Relaxed structures: P4/nmm SrHBr(001) on F-43m ZnTe(110)

3 cells of SrHBr(001) on 2 of ZnTe(110), with [100] along [1-10]; the film is strained by +2.1% and −3.7% in the plane and +1.2% along its normal. The learned potential PET-MAD placed the film on the substrate, for up to three pairs of terminations. DFT then relaxed up to 6 Å on each side of the interface, with the rest of the substrate held and the rest of the film rigid, and the same atoms of each slab alone.

The interface (18 Br, 18 H, 18 Sr, 18 Te and 18 Zn atoms), relaxed in r2SCAN+rVV10:
90
Lattice="4.303 0 0 0 12.1707 0 0 0 53.76" pbc="T T F"
Te 2.148 4.4 6.944
Te 2.148 10.485 6.944
Zn 4.298 5.62 7.673
Zn 4.298 11.705 7.673
Zn 2.15 3.059 9.205
Zn 2.15 9.144 9.205
Te 4.3 1.528 9.31
Te 4.3 7.613 9.31
Te 2.152 4.547 11.413
Te 2.152 10.633 11.413
Zn 0.001 6.075 11.457
Zn 0.001 12.16 11.457
Te 0 1.521 13.58
Zn 2.151 3.043 13.58
Te 0 7.607 13.58
Zn 2.151 9.128 13.58
Zn 0 0 15.731
Te 2.151 4.564 15.731
Zn 0 6.085 15.731
Te 2.151 10.649 15.731
Te 0 1.521 17.883
Zn 2.151 3.043 17.883
Te 0 7.607 17.883
Zn 2.151 9.128 17.883
Zn 4.299 0.044 20.046
Zn 4.299 6.02 19.983
Te 2.148 10.694 20.009
Te 2.148 4.506 20.068
Te 4.296 7.623 22.058
Zn 2.144 9.111 22.096
Te 4.296 1.528 22.256
Zn 2.144 3.078 22.317
Zn 4.293 11.653 23.842
Zn 4.293 5.942 24.009
Te 2.142 10.352 24.384
Te 2.142 4.597 24.454
Br 4.293 7.226 26.664
Br 4.292 2.995 27.111
Br 4.293 11.405 27.188
Sr 2.14 5.134 28.062
Sr 2.14 9.251 28.07
Sr 2.141 1.137 28.406
H 2.14 7.199 29.435
H 4.291 5.218 29.468
H 4.292 9.18 29.466
H 2.14 3.221 29.614
H 2.14 11.193 29.608
H 4.292 1.128 29.697
Sr 4.292 3.191 30.927
Sr 4.291 7.2 30.872
Sr 4.292 11.223 30.918
Br 2.14 1.12 32.089
Br 2.14 5.177 32.089
Br 2.14 9.234 32.089
Br 4.292 3.148 34.311
Br 4.292 7.205 34.311
Br 4.292 11.262 34.311
Sr 2.14 1.12 35.488
Sr 2.14 5.177 35.488
Sr 2.14 9.234 35.488
H 4.292 1.12 36.866
H 2.14 3.148 36.866
H 4.292 5.177 36.866
H 2.14 7.205 36.866
H 4.292 9.234 36.866
H 2.14 11.262 36.866
Sr 4.292 3.148 38.243
Sr 4.292 7.205 38.243
Sr 4.292 11.262 38.243
Br 2.14 1.12 39.42
Br 2.14 5.177 39.42
Br 2.14 9.234 39.42
Br 4.292 3.148 41.642
Br 4.292 7.205 41.642
Br 4.292 11.262 41.642
Sr 2.134 1.123 42.831
Sr 2.134 5.179 42.831
Sr 2.134 9.236 42.831
H 4.296 1.124 44.194
H 2.138 3.15 44.204
H 4.296 5.18 44.194
H 2.138 7.207 44.204
H 4.296 9.237 44.194
H 2.138 11.264 44.204
Sr 4.296 3.152 45.554
Sr 4.296 7.209 45.554
Sr 4.296 11.266 45.554
Br 2.144 1.125 46.846
Br 2.144 5.182 46.846
Br 2.144 9.239 46.846

The strained slab of P4/nmm SrHBr(001) alone (18 Br, 18 H and 18 Sr atoms), relaxed in r2SCAN+rVV10:
54
Lattice="4.303 0 0 0 12.1707 0 0 0 33.6" pbc="T T F"
Br 4.289 3.146 6.823
Br 4.287 7.204 6.822
Br 4.287 11.261 6.826
Sr 2.139 1.119 8.114
Sr 2.136 5.176 8.109
Sr 2.137 9.233 8.112
H 4.286 1.118 9.465
H 2.137 3.145 9.474
H 4.286 5.176 9.461
H 2.135 7.203 9.473
H 4.285 9.234 9.463
H 2.137 11.259 9.474
Sr 4.288 3.146 10.834
Sr 4.285 7.205 10.83
Sr 4.287 11.261 10.836
Br 2.135 1.115 12.021
Br 2.135 5.172 12.021
Br 2.135 9.229 12.021
Br 4.286 3.143 14.244
Br 4.286 7.2 14.244
Br 4.286 11.257 14.244
Sr 2.135 1.115 15.42
Sr 2.135 5.172 15.42
Sr 2.135 9.229 15.42
H 4.286 1.115 16.798
H 2.135 3.143 16.798
H 4.286 5.172 16.798
H 2.135 7.2 16.798
H 4.286 9.229 16.798
H 2.135 11.257 16.798
Sr 4.286 3.143 18.176
Sr 4.286 7.2 18.176
Sr 4.286 11.257 18.176
Br 2.135 1.115 19.352
Br 2.135 5.172 19.352
Br 2.135 9.229 19.352
Br 4.286 3.143 21.575
Br 4.286 7.2 21.575
Br 4.286 11.257 21.575
Sr 2.129 1.117 22.764
Sr 2.129 5.174 22.764
Sr 2.129 9.231 22.764
H 4.29 1.119 24.126
H 2.132 3.145 24.136
H 4.29 5.176 24.126
H 2.132 7.202 24.136
H 4.29 9.232 24.126
H 2.132 11.259 24.136
Sr 4.291 3.147 25.487
Sr 4.291 7.204 25.487
Sr 4.291 11.261 25.487
Br 2.139 1.12 26.778
Br 2.139 5.177 26.778
Br 2.139 9.234 26.778
